Relaxed structures from a DFT study of interstitial H at the Si core of the basal 90° Shockley partial in SiC (P63mc)

They can include metastable forms and reference structures, such as a clean host or a free molecule. Learned potentials proposed many of the starting structures, and made any amorphous part.

The defect in the dipole's cell (C448HSi448, charge +2, net moment 1 μB), relaxed in r2SCAN:
897
Lattice="19.5527 -20.1928 -1.5565 17.7566 20.1928 1.5522 0 0 12.3107" pbc="T T T"
Si 8.975 -2.386 -0.185
C 8.89 -5.504 -0.063
C 17.578 -17.965 -0.005
Si 19.377 -17.339 -0.004
C 19.454 -15.448 -0.007
Si 15.943 -14.79 -0.008
Si 21.246 -14.822 -0.009
C 15.969 -12.905 -0.01
C 21.283 -12.921 -0.012
Si 14.207 -12.272 -0.01
Si 19.514 -12.286 -0.011
Si 24.854 -12.311 -0.02
C 14.204 -10.403 -0.012
C 19.52 -10.395 -0.011
C 24.865 -10.398 -0.015
Si 12.429 -9.788 -0.014
Si 17.743 -9.764 -0.011
Si 23.084 -9.757 -0.012
Si 28.433 -9.765 -0.016
C 12.411 -7.917 -0.019
C 17.72 -7.873 -0.011
C 23.076 -7.844 -0.011
C 28.443 -7.831 -0.01
Si 8.883 -7.351 -0.036
Si 14.171 -7.281 -0.013
Si 19.489 -7.241 -0.01
Si 24.857 -7.202 -0.01
Si 30.236 -7.212 -0.017
C 14.13 -5.406 -0.01
C 19.437 -5.35 -0.009
C 24.829 -5.284 -0.006
C 30.262 -5.287 -0.02
Si 10.645 -4.886 -0.02
Si 5.41 -4.811 -0.021
Si 15.874 -4.748 -0.008
Si 21.199 -4.708 -0.011
Si 32.087 -4.7 -0.009
Si 26.616 -4.626 0.027
C 10.654 -3.056 -0.01
C 5.491 -2.926 -0.018
C 15.774 -2.857 -0.001
C 21.087 -2.81 -0.014
C 32.17 -2.79 -0.011
Si 13.988 -2.254 0.002
Si 3.792 -2.238 0.013
Si 19.262 -2.198 -0.008
Si 24.632 -2.122 0.009
Si 30.391 -2.13 -0.018
C 13.785 -0.366 0.026
C 19.056 -0.312 -0.005
C 36.006 -0.304 0.006
C 26.561 -2.68 0.083
C 4.055 -0.345 0.074
Si 5.935 0.244 0.124
Si 11.991 0.229 0.07
Si 27.15 0.546 0.335
Si 9.406 0.204 1.201
C 8.073 -3.027 1.362
Si 25.062 0.54 1.397
C 8.968 2.095 1.413
C 20.232 -17.98 1.538
C 22.12 -15.465 1.531
C 16.803 -15.433 1.531
Si 23.922 -14.851 1.523
Si 18.587 -14.806 1.53
C 13.324 -12.885 1.529
C 18.622 -12.912 1.528
C 23.953 -12.939 1.522
Si 16.857 -12.279 1.528
Si 22.18 -12.295 1.526
C 11.548 -10.411 1.526
C 16.859 -10.399 1.527
C 22.191 -10.394 1.527
C 27.54 -10.408 1.522
Si 9.772 -9.804 1.523
Si 15.084 -9.775 1.527
Si 20.409 -9.762 1.528
Si 25.76 -9.758 1.524
C 9.765 -7.943 1.51
C 15.063 -7.894 1.525
C 20.391 -7.862 1.529
C 25.762 -7.832 1.528
Si 11.529 -7.323 1.525
Si 16.824 -7.256 1.528
Si 22.166 -7.228 1.528
Si 27.548 -7.195 1.533
C 6.257 -5.456 1.516
C 11.509 -5.464 1.528
C 16.773 -5.371 1.53
C 22.119 -5.33 1.529
C 27.557 -5.267 1.543
Si 8.03 -4.876 1.457
Si 13.242 -4.786 1.528
Si 18.525 -4.727 1.53
Si 23.889 -4.681 1.531
Si 29.385 -4.667 1.533
C 2.889 -2.871 1.543
C 13.168 -2.897 1.54
C 18.413 -2.833 1.532
C 23.776 -2.782 1.534
C 29.455 -2.76 1.536
Si 6.374 -2.358 1.527
Si 11.396 -2.31 1.525
Si 16.608 -2.217 1.539
Si 21.933 -2.177 1.531
Si 33.122 -2.186 1.537
C 21.69 -0.293 1.531
C 33.358 -0.287 1.536
Si 19.886 0.33 1.539
Si 35.175 0.339 1.544
Si 29.932 0.405 1.525
C 14.382 2.178 1.549
C 19.722 2.221 1.54
C 24.909 2.387 1.544
Si 5.185 2.797 1.546
Si 10.753 2.757 1.515
Si 16.151 2.822 1.544
Si 21.46 2.87 1.537
Si 31.865 2.902 1.546
C 5.249 4.698 1.536
C 10.688 4.66 1.53
C 16.067 4.713 1.541
C 21.394 4.751 1.542
C 31.92 4.779 1.546
Si 7.058 5.307 1.509
Si 12.469 5.315 1.538
Si 17.835 5.356 1.541
Si 23.14 5.41 1.548
Si 28.424 5.462 1.547
C 7.077 7.23 1.526
C 12.444 7.227 1.54
C 17.798 7.251 1.542
C 23.118 7.285 1.545
C 28.426 7.32 1.543
Si 10.655 7.852 1.537
Si 16.011 7.869 1.542
Si 21.338 7.891 1.543
Si 26.649 7.92 1.546
C 10.658 9.772 1.541
C 16.007 9.765 1.544
C 21.329 9.766 1.542
C 26.644 9.776 1.537
Si 14.23 10.4 1.544
Si 19.557 10.397 1.543
Si 24.866 10.386 1.539
C 14.252 12.309 1.548
C 19.572 12.287 1.545
C 24.866 12.251 1.535
Si 16.042 12.927 1.548
Si 21.348 12.9 1.542
C 21.39 14.781 1.544
Si 27.658 -2.11 1.591
C 11.156 -0.421 1.591
C 1.345 -0.317 1.556
C 16.392 -0.331 1.556
Si 3.156 0.303 1.571
Si 14.568 0.285 1.582
C 3.354 2.194 1.553
C 30.086 2.286 1.557
Si 26.651 3.005 1.581
C 26.663 4.848 1.568
C 16.097 14.824 1.552
Si 17.895 15.448 1.551
C 18.005 17.346 1.559
Si 16.261 17.991 1.558
C 28.164 -0.241 1.684
C 6.746 -0.522 1.759
C 8.278 -0.526 2.472
Si 8.809 -2.357 2.905
Si 8.882 -7.338 3.045
C 8.879 -5.479 3.02
Si 10.618 -4.83 3.049
Si 24.682 -2.127 3.04
C 30.764 -0.253 3.047
C 24.424 -0.238 2.996
Si 22.545 0.364 3.046
Si 7.943 2.719 2.972
C 7.954 4.642 3.026
C 17.572 -17.965 3.071
Si 19.372 -17.339 3.073
C 19.451 -15.448 3.069
Si 15.95 -14.781 3.07
Si 21.244 -14.821 3.068
C 15.974 -12.9 3.069
C 21.282 -12.92 3.065
Si 14.208 -12.274 3.069
Si 19.512 -12.286 3.067
Si 24.856 -12.313 3.058
C 14.206 -10.405 3.067
C 19.52 -10.396 3.067
C 24.867 -10.399 3.063
Si 12.431 -9.793 3.064
Si 17.742 -9.766 3.067
Si 23.085 -9.758 3.065
Si 28.433 -9.765 3.064
C 12.418 -7.927 3.059
C 17.719 -7.875 3.067
C 23.077 -7.845 3.067
C 28.442 -7.831 3.072
Si 14.173 -7.283 3.063
Si 19.488 -7.243 3.068
Si 24.858 -7.204 3.067
Si 30.236 -7.214 3.075
C 14.133 -5.407 3.063
C 19.435 -5.353 3.069
C 24.833 -5.289 3.066
C 30.263 -5.291 3.085
Si 5.411 -4.817 3.065
Si 15.873 -4.746 3.069
Si 21.197 -4.711 3.068
Si 32.089 -4.705 3.077
Si 26.622 -4.63 3.072
C 5.497 -2.94 3.074
C 10.576 -2.937 3.055
C 15.771 -2.854 3.076
C 21.08 -2.817 3.068
C 32.177 -2.799 3.084
C 26.58 -2.686 3.072
Si 3.788 -2.248 3.082
Si 13.978 -2.248 3.084
Si 19.259 -2.2 3.072
Si 30.403 -2.139 3.081
C 13.699 -0.366 3.139
C 3.974 -0.35 3.113
C 19.046 -0.316 3.071
C 36.004 -0.303 3.087
Si 5.769 0.241 3.148
Si 0.513 0.322 3.1
Si 17.243 0.312 3.084
Si 32.563 0.374 3.077
C 6.069 2.131 3.068
C 11.662 2.12 3.086
C 17.069 2.204 3.08
C 22.354 2.248 3.077
C 32.702 2.257 3.085
C 27.521 2.377 3.133
Si 2.492 2.832 3.096
Si 13.452 2.782 3.088
Si 18.82 2.845 3.077
Si 24.063 2.939 3.093
Si 34.491 2.876 3.083
Si 29.277 3.001 3.084
C 13.377 4.681 3.079
C 18.74 4.731 3.079
C 24.029 4.803 3.097
C 29.297 4.844 3.084
Si 9.759 5.278 3.064
Si 15.155 5.335 3.081
Si 20.495 5.377 3.08
Si 31.07 5.439 3.083
Si 25.777 5.452 3.102
C 9.758 7.208 3.075
C 15.122 7.239 3.081
C 20.462 7.264 3.081
C 25.769 7.312 3.089
Si 7.978 7.861 3.069
Si 13.333 7.859 3.081
Si 18.681 7.88 3.08
Si 23.991 7.909 3.084
Si 29.31 7.923 3.082
C 13.332 9.767 3.083
C 18.672 9.766 3.082
C 23.983 9.771 3.079
Si 11.554 10.415 3.081
Si 16.898 10.398 3.083
Si 22.21 10.393 3.08
C 11.569 12.343 3.085
C 16.919 12.298 3.086
C 22.217 12.271 3.08
Si 13.369 12.946 3.086
Si 18.701 12.917 3.085
Si 23.991 12.87 3.073
C 18.755 14.808 3.088
C 13.413 14.851 3.089
Si 20.542 15.427 3.086
Si 15.227 15.462 3.09
C 15.329 17.365 3.094
Si 18.915 17.978 3.098
Si 11.82 0.22 3.186
Si 27.802 0.579 3.339
Si 8.341 0.214 4.293
C 8.058 -3.007 4.496
Si 30.031 0.543 4.54
C 8.796 2.082 4.503
C 20.23 -17.978 4.61
C 22.119 -15.464 4.605
C 16.802 -15.435 4.609
Si 18.587 -14.807 4.609
Si 23.921 -14.849 4.597
C 13.322 -12.89 4.608
C 18.622 -12.913 4.607
C 23.953 -12.938 4.597
Si 16.857 -12.279 4.608
Si 22.179 -12.295 4.603
C 11.549 -10.411 4.603
C 16.859 -10.398 4.607
C 22.191 -10.394 4.604
C 27.539 -10.41 4.599
Si 9.772 -9.805 4.598
Si 15.084 -9.773 4.605
Si 20.409 -9.761 4.605
Si 25.76 -9.758 4.602
C 9.766 -7.945 4.583
C 15.062 -7.892 4.604
C 20.393 -7.86 4.606
C 25.761 -7.831 4.606
Si 11.528 -7.321 4.589
Si 16.823 -7.256 4.606
Si 22.169 -7.225 4.606
Si 27.544 -7.188 4.611
C 6.258 -5.462 4.597
C 11.508 -5.458 4.582
C 16.771 -5.372 4.608
C 22.126 -5.325 4.606
C 27.535 -5.246 4.622
Si 8.022 -4.867 4.556
Si 13.248 -4.797 4.603
Si 18.524 -4.727 4.608
Si 23.902 -4.674 4.603
Si 29.341 -4.624 4.612
C 2.892 -2.865 4.623
C 13.182 -2.918 4.612
C 18.411 -2.834 4.61
C 23.813 -2.766 4.594
C 29.342 -2.643 4.613
Si 11.415 -2.364 4.625
Si 6.378 -2.298 4.609
Si 16.608 -2.217 4.615
Si 21.946 -2.176 4.598
Si 33.13 -2.182 4.616
C 1.362 -0.318 4.646
C 16.405 -0.332 4.622
C 21.7 -0.294 4.576
C 33.352 -0.284 4.618
Si 14.593 0.287 4.639
Si 19.888 0.329 4.599
Si 35.167 0.339 4.624
Si 25.121 0.406 4.581
C 3.369 2.189 4.637
C 14.397 2.18 4.622
C 19.72 2.22 4.614
C 24.96 2.291 4.624
C 30.119 2.375 4.627
Si 10.683 2.684 4.598
Si 5.205 2.782 4.629
Si 16.158 2.825 4.619
Si 21.456 2.87 4.612
Si 31.895 2.939 4.625
C 10.655 4.62 4.61
C 5.256 4.688 4.616
C 16.071 4.714 4.618
C 21.392 4.752 4.618
C 26.663 4.835 4.644
C 31.932 4.803 4.623
Si 7.065 5.293 4.588
Si 12.451 5.295 4.615
Si 17.837 5.358 4.618
Si 23.134 5.423 4.623
Si 28.424 5.455 4.632
C 7.08 7.222 4.604
C 12.436 7.216 4.617
C 17.799 7.252 4.619
C 23.114 7.292 4.622
C 28.426 7.315 4.623
Si 10.653 7.852 4.614
Si 16.013 7.87 4.619
Si 21.336 7.894 4.62
Si 26.65 7.92 4.624
C 10.658 9.773 4.619
C 16.007 9.766 4.621
C 21.327 9.768 4.619
C 26.643 9.775 4.615
Si 14.23 10.402 4.621
Si 19.556 10.398 4.621
Si 24.867 10.388 4.616
C 14.252 12.311 4.624
C 19.571 12.287 4.623
C 24.867 12.256 4.612
Si 16.042 12.928 4.625
Si 21.347 12.899 4.62
C 16.097 14.825 4.628
C 21.389 14.779 4.622
Si 17.896 15.449 4.628
C 18.005 17.349 4.636
Si 16.258 17.991 4.635
Si 27.406 -2.088 4.661
C 6.595 -0.402 4.689
Si 3.185 0.298 4.67
Si 26.663 2.986 4.67
C 11.025 -0.534 4.835
C 26.965 -0.226 4.768
C 9.483 -0.555 5.513
Si 8.975 -2.386 5.97
C 17.58 -17.965 6.146
Si 19.377 -17.34 6.149
C 19.455 -15.449 6.147
Si 15.943 -14.79 6.148
Si 21.247 -14.822 6.146
C 15.969 -12.905 6.146
C 21.283 -12.921 6.143
Si 14.206 -12.272 6.146
Si 19.514 -12.286 6.144
Si 24.854 -12.311 6.136
C 14.203 -10.403 6.144
C 19.52 -10.395 6.144
C 24.865 -10.398 6.141
Si 12.429 -9.788 6.142
Si 17.743 -9.765 6.144
Si 23.084 -9.757 6.143
Si 28.433 -9.766 6.139
C 12.411 -7.917 6.136
C 17.72 -7.873 6.144
C 23.076 -7.844 6.145
C 28.443 -7.832 6.146
Si 8.883 -7.351 6.12
Si 14.171 -7.281 6.143
Si 19.489 -7.242 6.145
Si 24.857 -7.203 6.145
Si 30.236 -7.214 6.14
C 8.89 -5.504 6.092
C 14.13 -5.406 6.146
C 19.436 -5.351 6.146
C 24.831 -5.285 6.149
C 30.262 -5.29 6.138
Si 10.645 -4.886 6.136
Si 5.41 -4.812 6.135
Si 15.873 -4.748 6.148
Si 21.199 -4.709 6.144
Si 32.085 -4.699 6.147
C 10.653 -3.056 6.146
C 5.492 -2.926 6.137
C 21.086 -2.812 6.139
C 32.164 -2.786 6.145
Si 19.262 -2.199 6.146
Si 30.381 -2.13 6.137
C 19.056 -0.313 6.148
C 24.26 -0.261 6.087
C 30.64 -0.228 6.114
Si 22.492 0.356 6.118
Si 32.521 0.375 6.142
C 11.689 2.121 6.141
C 22.347 2.247 6.146
Si 7.954 2.723 6.091
Si 24.057 2.944 6.148
C 7.958 4.645 6.126
Si 9.76 5.282 6.144
Si 7.978 7.86 6.146
Si 26.618 -4.628 6.18
C 15.774 -2.858 6.154
C 26.572 -2.68 6.233
Si 13.987 -2.254 6.157
Si 3.793 -2.238 6.168
Si 24.644 -2.126 6.158
C 13.785 -0.367 6.181
C 4.056 -0.346 6.229
C 36.01 -0.305 6.155
Si 11.99 0.229 6.226
Si 0.506 0.323 6.171
Si 17.237 0.311 6.163
C 6.1 2.141 6.185
C 17.067 2.204 6.16
C 32.695 2.256 6.161
C 27.513 2.362 6.222
Si 2.489 2.835 6.169
Si 13.464 2.794 6.152
Si 18.82 2.843 6.155
Si 34.489 2.873 6.163
Si 29.262 2.962 6.185
C 13.381 4.688 6.155
C 18.74 4.729 6.157
C 24.027 4.806 6.154
C 29.292 4.821 6.171
Si 15.158 5.338 6.155
Si 20.496 5.376 6.157
Si 31.064 5.431 6.164
Si 25.776 5.452 6.175
C 9.759 7.211 6.152
C 15.123 7.24 6.157
C 20.462 7.263 6.159
C 25.769 7.312 6.165
Si 13.334 7.858 6.155
Si 18.681 7.879 6.159
Si 23.991 7.909 6.161
Si 29.31 7.924 6.16
C 13.334 9.765 6.158
C 18.672 9.766 6.16
C 23.983 9.771 6.156
Si 11.556 10.41 6.159
Si 16.898 10.398 6.16
Si 22.21 10.393 6.158
C 11.575 12.332 6.164
C 16.919 12.298 6.163
C 22.217 12.27 6.158
Si 13.371 12.943 6.165
Si 18.701 12.918 6.162
Si 23.991 12.867 6.153
C 13.418 14.848 6.169
C 18.755 14.809 6.166
Si 20.542 15.43 6.164
Si 15.229 15.462 6.169
C 15.333 17.364 6.173
Si 18.917 17.979 6.178
Si 5.936 0.244 6.28
Si 27.176 0.554 6.506
Si 9.406 0.204 7.357
C 8.073 -3.027 7.518
Si 8.03 -4.876 7.612
Si 25.064 0.544 7.551
C 8.968 2.095 7.568
C 20.233 -17.98 7.692
C 22.12 -15.465 7.686
C 16.807 -15.432 7.686
Si 23.922 -14.851 7.678
Si 18.589 -14.805 7.685
C 13.323 -12.887 7.685
C 18.623 -12.912 7.683
C 23.954 -12.939 7.677
Si 16.858 -12.278 7.683
Si 22.18 -12.295 7.681
C 11.548 -10.411 7.682
C 16.859 -10.398 7.683
C 22.191 -10.394 7.682
C 27.54 -10.408 7.678
Si 9.772 -9.804 7.678
Si 15.085 -9.775 7.682
Si 20.409 -9.762 7.683
Si 25.76 -9.758 7.68
C 9.765 -7.943 7.666
C 15.063 -7.894 7.681
C 20.391 -7.862 7.684
C 25.762 -7.831 7.683
Si 11.529 -7.323 7.681
Si 16.824 -7.256 7.683
Si 22.166 -7.228 7.683
Si 27.549 -7.195 7.688
C 6.257 -5.456 7.671
C 11.509 -5.464 7.684
C 16.773 -5.371 7.686
C 22.119 -5.33 7.684
C 27.558 -5.267 7.699
Si 13.242 -4.786 7.684
Si 18.525 -4.727 7.685
Si 23.89 -4.681 7.685
Si 29.385 -4.665 7.691
C 2.89 -2.871 7.698
C 13.168 -2.896 7.696
C 18.413 -2.833 7.686
C 23.778 -2.781 7.682
C 29.455 -2.755 7.696
Si 6.374 -2.358 7.682
Si 11.396 -2.311 7.681
Si 16.608 -2.217 7.694
Si 21.935 -2.178 7.681
Si 33.124 -2.184 7.688
C 11.156 -0.421 7.747
C 1.345 -0.317 7.71
C 16.392 -0.331 7.711
C 21.699 -0.293 7.673
C 33.365 -0.287 7.666
Si 3.156 0.303 7.725
Si 14.568 0.285 7.737
Si 19.889 0.33 7.688
Si 35.176 0.338 7.686
Si 29.936 0.413 7.705
C 3.354 2.195 7.708
C 14.382 2.178 7.704
C 19.724 2.221 7.692
C 30.086 2.29 7.713
C 24.909 2.391 7.7
Si 5.185 2.797 7.701
Si 10.753 2.757 7.67
Si 16.151 2.822 7.699
Si 21.461 2.87 7.69
Si 31.867 2.903 7.704
Si 26.647 3.015 7.737
C 5.249 4.698 7.691
C 10.688 4.66 7.686
C 16.067 4.713 7.696
C 21.395 4.751 7.696
C 31.92 4.78 7.702
C 26.663 4.853 7.726
Si 7.058 5.307 7.664
Si 12.469 5.315 7.694
Si 17.835 5.356 7.696
Si 23.14 5.41 7.702
Si 28.424 5.463 7.706
C 7.077 7.23 7.682
C 12.444 7.227 7.695
C 17.798 7.251 7.697
C 23.118 7.285 7.7
C 28.426 7.32 7.7
Si 10.655 7.851 7.693
Si 16.011 7.869 7.697
Si 21.338 7.891 7.698
Si 26.649 7.921 7.702
C 10.658 9.772 7.697
C 16.007 9.765 7.699
C 21.329 9.766 7.697
C 26.644 9.777 7.693
Si 14.23 10.4 7.699
Si 19.557 10.397 7.698
Si 24.866 10.386 7.694
C 14.252 12.309 7.703
C 19.572 12.287 7.7
C 24.866 12.251 7.69
Si 16.042 12.927 7.703
Si 21.348 12.9 7.698
C 16.097 14.824 7.706
C 21.39 14.781 7.699
Si 17.895 15.448 7.706
C 18.005 17.346 7.713
Si 16.261 17.991 7.712
Si 27.655 -2.121 7.751
C 6.746 -0.522 7.915
C 28.158 -0.243 7.876
C 8.277 -0.526 8.627
Si 8.809 -2.357 9.061
C 24.401 -0.236 9.145
Si 7.943 2.719 9.127
C 17.578 -17.963 9.226
Si 19.375 -17.338 9.228
C 19.453 -15.447 9.225
Si 15.955 -14.777 9.225
Si 21.245 -14.821 9.223
C 15.975 -12.898 9.224
C 21.282 -12.92 9.221
Si 14.209 -12.274 9.225
Si 19.513 -12.286 9.223
Si 24.856 -12.313 9.213
C 14.206 -10.406 9.222
C 19.52 -10.395 9.222
C 24.867 -10.399 9.219
Si 12.432 -9.792 9.22
Si 17.742 -9.766 9.222
Si 23.084 -9.758 9.221
Si 28.433 -9.764 9.219
C 12.418 -7.927 9.214
C 17.72 -7.874 9.223
C 23.076 -7.845 9.222
C 28.442 -7.83 9.228
Si 8.882 -7.338 9.2
Si 14.173 -7.282 9.218
Si 19.488 -7.242 9.223
Si 24.857 -7.204 9.222
Si 30.236 -7.212 9.232
C 8.879 -5.479 9.175
C 14.133 -5.407 9.219
C 19.435 -5.352 9.224
C 24.831 -5.289 9.221
C 30.263 -5.286 9.242
Si 5.411 -4.817 9.221
Si 10.618 -4.83 9.204
Si 15.873 -4.746 9.225
Si 21.197 -4.71 9.222
Si 32.091 -4.703 9.233
Si 26.618 -4.632 9.226
C 5.497 -2.94 9.229
C 10.576 -2.937 9.211
C 15.771 -2.853 9.231
C 21.081 -2.815 9.22
C 32.182 -2.8 9.24
C 26.569 -2.692 9.223
Si 3.787 -2.248 9.238
Si 13.979 -2.248 9.239
Si 19.26 -2.2 9.225
Si 24.674 -2.126 9.192
Si 30.415 -2.124 9.237
C 19.049 -0.315 9.222
C 36.005 -0.303 9.236
C 30.818 -0.239 9.192
Si 17.244 0.312 9.238
Si 22.536 0.365 9.195
Si 32.593 0.365 9.21
C 6.069 2.131 9.224
C 11.662 2.12 9.241
C 17.07 2.204 9.235
C 22.349 2.249 9.231
C 32.715 2.256 9.236
Si 13.452 2.782 9.244
Si 18.82 2.845 9.231
Si 34.498 2.876 9.236
Si 29.285 2.99 9.242
C 7.954 4.642 9.181
C 13.377 4.681 9.235
C 18.74 4.731 9.233
C 29.295 4.835 9.243
Si 9.759 5.278 9.22
Si 15.155 5.335 9.236
Si 20.495 5.377 9.234
Si 31.069 5.438 9.24
C 9.758 7.208 9.23
C 15.122 7.239 9.236
C 20.462 7.263 9.236
C 25.768 7.313 9.245
Si 7.978 7.861 9.225
Si 13.333 7.859 9.236
Si 18.681 7.879 9.236
Si 23.99 7.909 9.239
Si 29.31 7.923 9.239
C 13.332 9.767 9.238
C 18.672 9.766 9.237
C 23.983 9.771 9.234
Si 11.554 10.415 9.237
Si 16.898 10.398 9.238
Si 22.21 10.393 9.236
C 11.569 12.343 9.242
C 16.919 12.297 9.241
C 22.217 12.271 9.236
Si 13.369 12.946 9.241
Si 18.701 12.917 9.24
Si 23.991 12.87 9.229
C 18.755 14.808 9.243
C 13.413 14.851 9.244
Si 20.542 15.427 9.241
Si 15.227 15.462 9.245
C 15.33 17.364 9.249
C 13.7 -0.366 9.294
C 3.972 -0.349 9.268
Si 5.768 0.241 9.303
Si 11.82 0.22 9.342
Si 0.512 0.322 9.253
C 27.519 2.372 9.295
Si 2.492 2.832 9.25
Si 24.057 2.938 9.251
C 24.027 4.803 9.252
Si 25.774 5.454 9.26
Si 18.915 17.978 9.253
Si 27.611 0.567 9.442
Si 8.341 0.214 10.449
H 28.771 0.267 10.466
C 9.766 -7.945 10.739
Si 11.528 -7.321 10.744
C 11.508 -5.458 10.737
Si 8.021 -4.867 10.711
C 8.058 -3.007 10.651
C 23.809 -2.765 10.749
C 21.693 -0.292 10.73
Si 30.208 0.556 10.712
C 8.796 2.082 10.658
Si 7.065 5.293 10.743
C 20.23 -17.978 10.767
Si 22.042 -17.358 10.769
C 22.119 -15.463 10.761
C 16.805 -15.433 10.765
Si 18.589 -14.806 10.765
Si 23.921 -14.849 10.753
C 13.321 -12.891 10.763
C 18.623 -12.912 10.762
C 23.953 -12.938 10.752
Si 16.858 -12.278 10.763
Si 22.179 -12.295 10.758
C 11.549 -10.411 10.758
C 16.859 -10.398 10.762
C 22.191 -10.394 10.76
C 27.539 -10.409 10.754
Si 9.772 -9.805 10.753
Si 15.084 -9.773 10.76
Si 20.409 -9.761 10.761
Si 25.761 -9.757 10.758
C 15.062 -7.892 10.759
C 20.393 -7.86 10.762
C 25.761 -7.829 10.762
Si 16.823 -7.256 10.761
Si 22.169 -7.225 10.761
Si 27.544 -7.185 10.767
C 6.258 -5.462 10.753
C 16.772 -5.371 10.763
C 22.126 -5.324 10.761
C 27.535 -5.241 10.778
Si 13.248 -4.797 10.758
Si 18.525 -4.727 10.763
Si 23.9 -4.673 10.759
Si 29.339 -4.613 10.767
C 2.892 -2.865 10.778
C 13.182 -2.918 10.767
C 18.412 -2.833 10.765
C 29.337 -2.618 10.768
Si 11.415 -2.364 10.781
Si 6.378 -2.298 10.765
Si 16.61 -2.217 10.77
Si 21.943 -2.174 10.753
Si 33.137 -2.183 10.771
Si 27.37 -2.078 10.817
C 6.594 -0.402 10.844
C 1.358 -0.317 10.802
C 16.407 -0.331 10.776
C 33.37 -0.282 10.772
Si 3.183 0.298 10.826
Si 14.594 0.287 10.794
Si 19.884 0.33 10.753
Si 35.175 0.339 10.778
Si 25.062 0.389 10.757
C 3.368 2.189 10.792
C 14.398 2.18 10.777
C 19.717 2.221 10.769
C 24.947 2.286 10.783
C 30.144 2.376 10.779
Si 10.683 2.684 10.754
Si 5.205 2.782 10.784
Si 16.159 2.825 10.774
Si 21.453 2.869 10.769
Si 31.911 2.95 10.777
Si 26.65 2.982 10.832
C 10.655 4.62 10.765
C 5.256 4.688 10.772
C 16.071 4.714 10.773
C 21.391 4.752 10.773
C 26.659 4.832 10.799
C 31.939 4.808 10.778
Si 12.452 5.295 10.771
Si 17.837 5.358 10.773
Si 23.133 5.422 10.779
Si 28.421 5.45 10.788
C 7.08 7.222 10.759
C 12.435 7.216 10.773
C 17.799 7.252 10.774
C 23.113 7.292 10.777
C 28.425 7.312 10.779
Si 10.652 7.852 10.77
Si 16.013 7.87 10.774
Si 21.336 7.894 10.775
Si 26.649 7.919 10.78
C 10.658 9.773 10.774
C 16.007 9.765 10.776
C 21.327 9.768 10.774
C 26.643 9.775 10.77
Si 14.23 10.402 10.776
Si 19.556 10.397 10.776
Si 24.867 10.388 10.772
C 14.252 12.311 10.779
C 19.571 12.287 10.778
C 24.867 12.255 10.767
Si 16.043 12.927 10.78
Si 21.347 12.899 10.776
C 16.097 14.824 10.783
C 21.389 14.779 10.778
Si 17.896 15.449 10.783
C 18.006 17.349 10.79
Si 16.26 17.992 10.789
C 26.837 -0.237 10.916
C 11.025 -0.534 10.991
C 9.483 -0.555 11.668
Si 7.954 2.723 12.246
C 24.217 -0.265 12.263
C 30.705 -0.232 12.284
Si 0.504 0.324 12.33
Si 17.238 0.312 12.319
Si 22.47 0.354 12.285
Si 32.555 0.373 12.31
C 6.099 2.141 12.34
C 11.689 2.121 12.296
C 17.067 2.204 12.316
C 22.34 2.247 12.304
C 32.706 2.257 12.318
Si 13.464 2.794 12.307
Si 18.82 2.843 12.312
Si 24.051 2.942 12.305
Si 34.495 2.875 12.319
Si 29.265 2.952 12.336
C 7.958 4.645 12.281
C 13.382 4.688 12.31
C 18.739 4.729 12.313
C 24.024 4.805 12.311
C 29.293 4.815 12.323
Si 9.759 5.282 12.299
Si 15.158 5.338 12.311
Si 20.495 5.376 12.313
Si 25.774 5.45 12.331
Si 31.064 5.43 12.319
C 9.759 7.211 12.307
C 15.124 7.24 12.312
C 20.462 7.263 12.314
C 25.768 7.31 12.32
Si 7.978 7.861 12.302
Si 13.334 7.858 12.311
Si 18.681 7.879 12.314
Si 23.99 7.908 12.316
Si 29.31 7.924 12.315
C 13.334 9.765 12.313
C 18.672 9.766 12.315
C 23.983 9.771 12.311
Si 11.556 10.411 12.314
Si 16.898 10.398 12.316
Si 22.21 10.392 12.313
C 11.575 12.332 12.318
C 16.919 12.298 12.318
C 22.217 12.27 12.313
Si 13.371 12.943 12.32
Si 18.701 12.918 12.318
Si 23.991 12.867 12.308
C 13.42 14.847 12.324
C 18.754 14.809 12.321
Si 20.542 15.43 12.32
Si 15.23 15.461 12.324
C 15.338 17.363 12.328
Si 18.916 17.979 12.333
C 27.513 2.354 12.367
